Relaxed point defects in Sr2HfO4 (P42/ncm)

Each is one defect in a periodic cell, named by the atoms that it adds and removes. Nearby atoms may have rearranged, and its site needn't be the most stable one. Unless it was free, the lattice is the bulk crystal's, which may come from another functional.

Y in place of one Hf atom (Hf15O64Sr32Y, charge +1), loosely relaxed in r2SCAN:
112
Lattice="11.6418 0 0 0 11.6418 0 0 0 12.5753" pbc="T T T"
Hf 2.914 0.004 -0.001
O 4.364 1.462 0.034
O 1.463 4.361 0.013
Hf 2.913 5.834 0.013
Hf 8.724 5.815 0.001
O 10.175 7.274 0.024
Hf 5.812 8.735 0.007
O 10.211 10.207 0.247
O 4.368 4.375 0.347
O 10.189 4.361 0.284
O 4.355 10.184 0.333
Sr 0.056 0.082 1.84
Sr 5.924 0.084 1.814
Sr 2.827 2.831 1.827
Sr 0.069 5.903 1.83
Sr 5.909 5.909 1.837
Sr 8.66 8.645 1.842
Sr 8.682 2.818 1.869
Sr 2.77 8.715 1.925
O 2.643 0.25 2.034
O 8.478 0.233 1.992
O 0.243 2.674 2.033
O 6.129 2.651 2.029
O 0.216 8.479 2.024
O 8.493 6.04 2.054
O 2.648 6.139 2.052
O 6.069 8.508 2.055
O 11.196 11.3 4.134
O 3.205 3.182 4.177
O 5.575 5.554 4.181
O 11.403 5.65 4.217
O 5.677 11.401 4.208
O 9.063 3.015 4.285
O 8.827 8.952 4.268
Sr 8.695 11.513 4.343
Sr 3.068 0.034 4.38
Sr 5.772 3.004 4.387
Sr 11.594 3.073 4.383
Sr 2.996 5.715 4.397
Sr 8.802 5.755 4.438
Sr 5.94 8.811 4.436
Sr 11.566 8.769 4.372
O 2.584 9.251 4.371
O 1.523 1.501 5.828
O 7.368 1.39 6.036
O 7.267 7.24 5.99
O 4.373 7.35 6.033
O 1.409 7.351 6.096
Y 11.557 0.062 6.192
O 4.432 1.522 6.211
Hf 2.911 2.927 6.219
O 1.452 4.391 6.185
O 7.239 4.358 6.182
Hf 5.81 5.82 6.215
Hf 5.847 0.018 6.251
Hf 8.737 2.929 6.338
Hf 0 5.862 6.256
O 10.186 7.293 6.32
Hf 2.953 8.714 6.334
Hf 8.719 8.724 6.362
O 7.218 10.152 6.362
O 4.319 4.426 6.532
O 10.146 4.441 6.536
O 4.347 10.226 6.49
O 10.219 1.599 6.829
O 10.078 10.163 6.767
O 1.48 10.278 6.921
Sr 8.517 0.108 8.142
Sr 5.836 2.934 8.147
Sr 0.11 3.184 8.139
Sr 3.203 0.179 8.186
Sr 2.889 5.843 8.171
Sr 8.572 5.835 8.155
Sr 0.033 8.526 8.175
Sr 5.843 8.619 8.166
O 0.932 10.883 8.198
O 5.909 0.273 8.331
O 2.666 2.699 8.292
O 0.269 5.866 8.337
O 5.924 6.036 8.287
O 2.921 8.34 8.341
O 8.294 2.917 8.371
O 8.384 8.377 8.369
O 5.513 3.175 10.534
O 11.407 3.158 10.507
O 3.153 5.55 10.547
O 8.98 5.615 10.529
O 11.359 8.92 10.519
O 5.58 8.989 10.535
O 3.216 11.414 10.544
O 9.05 11.409 10.472
Sr 2.975 2.997 10.718
Sr 8.805 3.021 10.713
Sr 5.718 5.754 10.716
Sr 11.554 5.754 10.742
Sr 3.01 8.809 10.706
Sr 8.777 8.767 10.703
Sr 11.6 11.465 10.725
Sr 5.747 11.567 10.74
O 1.441 1.436 12.228
O 7.274 1.453 12.212
O 1.45 7.274 12.252
O 7.273 7.279 12.296
Hf 8.738 0.004 12.527
O 7.274 4.367 12.538
O 1.447 10.184 12.529
O 7.283 10.189 12.529
O 10.193 1.452 12.56
Hf 0.001 2.903 12.556
Hf 5.82 2.919 12.568
O 4.37 7.279 12.556
Hf 11.635 8.712 12.562

Y in place of one Hf atom (Hf15O64Sr32Y, atomic moments summing to 0.9 μB), loosely relaxed in r2SCAN:
112
Lattice="11.6418 0 0 0 11.6418 0 0 0 12.5753" pbc="T T T"
Hf 2.914 0 0.002
O 4.362 1.456 0
O 10.185 1.455 0.002
Hf 5.816 2.91 0
Hf 11.638 2.915 0.006
O 1.452 4.366 0.008
O 7.27 4.37 0.001
O 4.364 4.365 0.319
O 10.181 4.364 0.322
O 4.363 10.185 0.312
O 10.185 10.186 0.303
Sr 0.083 0.086 1.818
Sr 5.896 0.075 1.851
Sr 2.837 2.834 1.865
Sr 8.642 2.83 1.855
Sr 0.078 5.901 1.856
Sr 5.903 5.908 1.854
Sr 2.84 8.641 1.852
Sr 8.659 8.655 1.861
O 2.668 0.243 2.049
O 8.467 0.239 2.044
O 6.076 2.651 2.039
O 2.656 6.079 2.039
O 8.479 6.09 2.039
O 0.249 8.47 2.039
O 6.083 8.487 2.038
O 0.247 2.666 2.054
O 11.25 11.259 4.109
O 8.905 3.205 4.225
O 3.234 3.25 4.201
O 5.603 5.602 4.228
O 11.374 5.618 4.232
O 3.188 8.931 4.224
O 5.612 11.38 4.231
O 8.946 8.963 4.271
Sr 5.783 2.997 4.415
Sr 11.528 3.024 4.431
Sr 3.024 5.773 4.41
Sr 8.801 5.764 4.422
Sr 11.572 8.736 4.428
Sr 5.779 8.779 4.428
Sr 3.049 11.51 4.415
Sr 8.748 11.54 4.425
O 1.598 1.451 5.79
O 7.331 1.399 5.996
O 1.537 7.185 5.995
O 7.335 7.201 5.997
Hf 2.921 2.922 6.227
Hf 5.82 0 6.286
Y 11.639 0.002 6.278
O 4.444 1.528 6.252
O 10.219 1.628 6.284
Hf 8.708 2.938 6.285
O 1.378 4.295 6.252
O 7.181 4.306 6.3
Hf 5.819 5.821 6.288
Hf 11.64 5.823 6.286
O 4.455 7.333 6.278
O 10.263 7.353 6.319
Hf 2.933 8.705 6.284
Hf 8.719 8.719 6.344
O 1.434 10.031 6.281
O 7.196 10.114 6.317
O 4.305 4.441 6.581
O 10.099 4.466 6.576
O 4.315 10.241 6.577
O 10.04 10.197 6.765
Sr 2.885 0.098 8.142
Sr 0.063 2.901 8.141
Sr 5.862 2.858 8.142
Sr 2.839 5.886 8.148
Sr 0.109 8.626 8.138
Sr 8.598 0.134 8.157
Sr 8.618 5.875 8.162
Sr 5.856 8.643 8.156
O 6.036 0.259 8.339
O 2.683 2.674 8.297
O 8.456 2.71 8.347
O 0.267 6.03 8.34
O 6.041 6.043 8.347
O 2.724 8.447 8.345
O 8.409 8.401 8.37
O 0.381 0.375 8.454
O 5.555 3.157 10.53
O 11.394 3.17 10.533
O 3.153 5.55 10.53
O 8.986 5.559 10.532
O 5.562 8.995 10.529
O 11.398 8.979 10.518
O 3.163 11.401 10.525
O 8.974 11.398 10.522
Sr 2.979 2.982 10.706
Sr 8.806 2.997 10.719
Sr 5.73 5.735 10.717
Sr 11.561 5.744 10.714
Sr 2.997 8.812 10.717
Sr 8.809 8.807 10.707
Sr 5.736 11.569 10.719
Sr 11.556 11.561 10.751
O 1.458 7.278 12.25
O 7.275 7.278 12.248
O 1.453 1.456 12.269
O 7.275 1.457 12.256
Hf 8.726 0.001 12.569
Hf 2.91 5.818 12.572
Hf 8.729 5.824 12.573
O 4.369 7.271 12.565
O 10.185 7.278 12.563
Hf 0.001 8.726 12.567
Hf 5.822 8.731 12.568
O 1.454 10.188 12.573
O 7.278 10.185 12.565

Y in place of one Hf atom (Hf31O128Sr64Y, charge -1), relaxed in r2SCAN:
224
Lattice="-11.6418 -11.6418 0 11.6418 -11.6418 0 0 -11.6418 12.5753" pbc="T T T"
Hf 0 -20.371 0.005
O 1.454 -18.915 0.002
Hf -2.911 -17.464 -0.001
Hf 2.911 -17.462 0.001
Hf 5.823 -14.55 0
O -4.369 -13.096 0.004
O 1.458 -13.098 -0.001
Hf -8.729 -11.642 0.004
Hf 8.728 -11.641 0.001
O 4.365 -10.186 0.004
O 10.184 -10.185 0.002
Hf -5.821 -8.73 0.001
O 1.456 -7.277 0.004
O 7.274 -7.277 0.004
Hf -2.91 -5.818 0.001
O 4.365 -4.368 0.001
Hf 0.002 -2.914 0.001
O 1.457 -1.458 0.002
O -1.456 -18.918 0.317
O 4.366 -18.916 0.323
O -7.275 -13.099 0.315
O -1.456 -13.098 0.31
O 4.366 -13.099 0.319
O 10.183 -13.101 0.308
O -1.457 -7.274 0.321
O 4.367 -7.276 0.31
Sr 0.08 -23.204 1.844
Sr -2.999 -20.451 1.864
Sr 2.837 -20.449 1.871
Sr -5.741 -17.385 1.858
Sr 0.079 -17.382 1.864
Sr 5.906 -17.376 1.856
Sr -8.807 -14.644 1.861
Sr -2.987 -14.628 1.857
Sr 2.831 -14.626 1.86
Sr 8.653 -14.629 1.87
Sr -5.741 -11.562 1.863
Sr 0.079 -11.563 1.862
Sr 5.891 -11.565 1.863
Sr -2.983 -8.809 1.86
Sr 2.834 -8.812 1.857
Sr 0.079 -5.751 1.864
O -3.161 -17.204 2.044
O 2.661 -17.2 2.046
O -5.566 -14.806 2.045
O 0.244 -14.796 2.048
O 6.072 -14.796 2.048
O -3.155 -11.393 2.048
O 8.451 -11.395 2.04
O -5.558 -8.98 2.046
O 6.061 -8.98 2.048
O -3.157 -5.568 2.049
O 2.663 -5.583 2.047
O 0.251 -3.191 2.039
O 0.25 -20.604 2.052
O -8.958 -11.393 2.051
O 2.664 -11.399 2.051
O 0.247 -8.979 2.052
O -0.363 -23.643 4.1
O -2.72 -20.073 4.228
O 3.234 -20.036 4.205
O -6.059 -17.706 4.23
O -0.262 -17.684 4.235
O 5.603 -17.677 4.228
O -8.436 -14.348 4.225
O -2.668 -14.308 4.241
O 3.159 -14.309 4.236
O -6.042 -11.901 4.235
O -0.252 -11.893 4.238
O 5.571 -11.899 4.238
O -2.669 -8.481 4.236
O 3.159 -8.484 4.229
O -0.262 -6.068 4.238
O 8.927 -14.354 4.262
Sr -0.098 -26.121 4.418
Sr -2.831 -23.396 4.415
Sr 3.014 -23.399 4.427
Sr -5.887 -20.291 4.429
Sr -0.104 -20.282 4.437
Sr 5.765 -20.275 4.424
Sr -8.638 -17.54 4.425
Sr -2.84 -17.526 4.428
Sr 3.009 -17.516 4.424
Sr 8.797 -17.52 4.435
Sr -5.879 -14.483 4.429
Sr -0.079 -14.482 4.431
Sr 5.766 -14.494 4.436
Sr -2.838 -11.725 4.429
Sr 2.996 -11.727 4.431
Sr -0.086 -8.65 4.431
O 1.569 -21.79 5.837
O -4.367 -21.839 5.984
O -10.145 -16.067 5.977
O -4.349 -16.015 5.988
O 1.462 -16.006 5.976
O 7.275 -16.042 5.997
O -4.337 -10.204 5.973
O 1.464 -10.199 5.969
Hf 2.925 -20.358 6.24
O -1.442 -27.649 6.31
Hf -2.927 -26.209 6.334
O 1.482 -24.856 6.288
Y 0 -23.283 6.284
O 4.42 -21.789 6.266
O -1.471 -21.699 6.287
Hf -2.932 -20.348 6.288
O -4.403 -18.914 6.292
O 1.442 -18.917 6.265
O 7.264 -18.934 6.287
Hf -5.821 -17.463 6.288
Hf -0.002 -17.457 6.288
Hf 5.821 -17.463 6.288
O -7.239 -16.012 6.284
O -1.429 -15.971 6.298
O 4.378 -15.991 6.29
Hf -8.709 -14.577 6.285
Hf 2.911 -14.552 6.287
Hf -2.909 -14.549 6.299
O -4.361 -13.098 6.297
O 1.444 -13.106 6.287
O 7.22 -13.139 6.308
Hf -5.815 -11.639 6.288
Hf 0.001 -11.641 6.287
Hf 5.816 -11.645 6.287
O -1.443 -10.176 6.287
O 4.364 -10.183 6.277
Hf -2.911 -8.73 6.288
Hf 2.91 -8.733 6.276
O 1.431 -7.31 6.277
Hf 0.002 -5.825 6.287
O 4.373 -24.732 6.59
O -7.292 -18.909 6.588
O -1.501 -18.853 6.597
O 4.367 -18.884 6.581
O 10.18 -18.918 6.6
O -1.463 -13.083 6.605
O 4.338 -13.078 6.601
O -1.571 -24.775 6.729
Sr 0.105 -26.28 8.138
Sr -3.012 -23.169 8.148
Sr -5.761 -20.442 8.146
Sr 5.877 -20.432 8.138
Sr -8.802 -17.398 8.147
Sr -3.005 -17.385 8.15
Sr 2.843 -17.404 8.14
Sr -5.752 -14.634 8.146
Sr 0.088 -14.631 8.144
Sr -2.994 -11.556 8.144
Sr 2.837 -11.559 8.146
Sr 0.08 -8.802 8.144
Sr 2.827 -23.177 8.157
Sr 0.096 -20.449 8.155
Sr 8.632 -17.408 8.152
Sr 5.877 -14.649 8.152
O 0.262 -28.88 8.339
O 2.719 -26.491 8.346
O -5.599 -23.023 8.34
O 6.072 -23.026 8.337
O -8.972 -20.619 8.334
O -3.203 -20.58 8.349
O 2.71 -20.577 8.31
O 8.484 -20.616 8.339
O -5.584 -17.219 8.345
O 0.261 -17.212 8.337
O 6.039 -17.247 8.349
O -3.158 -14.798 8.346
O 2.672 -14.802 8.339
O 0.252 -11.389 8.337
O -3.23 -26.528 8.37
O 0.357 -22.929 8.472
O -0.244 -31.771 10.526
O -2.66 -29.367 10.529
O 3.161 -29.362 10.531
O -0.25 -25.964 10.523
O -6.084 -25.945 10.528
O 5.579 -25.946 10.526
O -8.486 -23.531 10.527
O -2.683 -23.531 10.524
O 3.189 -23.53 10.533
O 8.98 -23.526 10.523
O -6.077 -20.121 10.53
O -0.252 -20.095 10.535
O 5.568 -20.13 10.525
O -2.661 -17.701 10.527
O 3.157 -17.716 10.525
O -0.248 -14.305 10.523
Sr -0.078 -29.185 10.711
Sr -2.837 -26.117 10.705
Sr 2.998 -26.116 10.711
Sr -5.9 -23.365 10.712
Sr -0.08 -23.363 10.731
Sr 5.75 -23.361 10.71
Sr -8.656 -20.296 10.718
Sr -2.835 -20.281 10.713
Sr 2.986 -20.297 10.702
Sr 8.812 -20.298 10.715
Sr 5.736 -17.55 10.719
Sr -5.901 -17.541 10.717
Sr -0.077 -17.534 10.71
Sr -2.834 -14.47 10.718
Sr 2.982 -14.472 10.715
Sr -0.078 -11.721 10.713
O -4.366 -27.651 12.252
O 1.456 -27.649 12.258
O -10.186 -21.828 12.264
O -4.366 -21.827 12.26
O 1.459 -21.825 12.267
O 7.275 -21.826 12.255
O -4.366 -16.007 12.264
O 1.457 -16.01 12.253
O -1.455 -27.652 12.573
O 4.368 -27.649 12.57
Hf -5.821 -26.195 12.574
Hf 0 -26.195 12.57
O 7.276 -24.739 12.569
Hf -2.912 -23.284 12.572
Hf 2.914 -23.284 12.573
O -7.272 -21.83 12.572
O -1.457 -21.826 12.574
Hf -0.001 -20.37 12.574
Hf 5.819 -20.375 12.573
O -4.365 -18.916 12.573
Hf 2.909 -17.466 12.572
O -1.456 -16.007 12.57
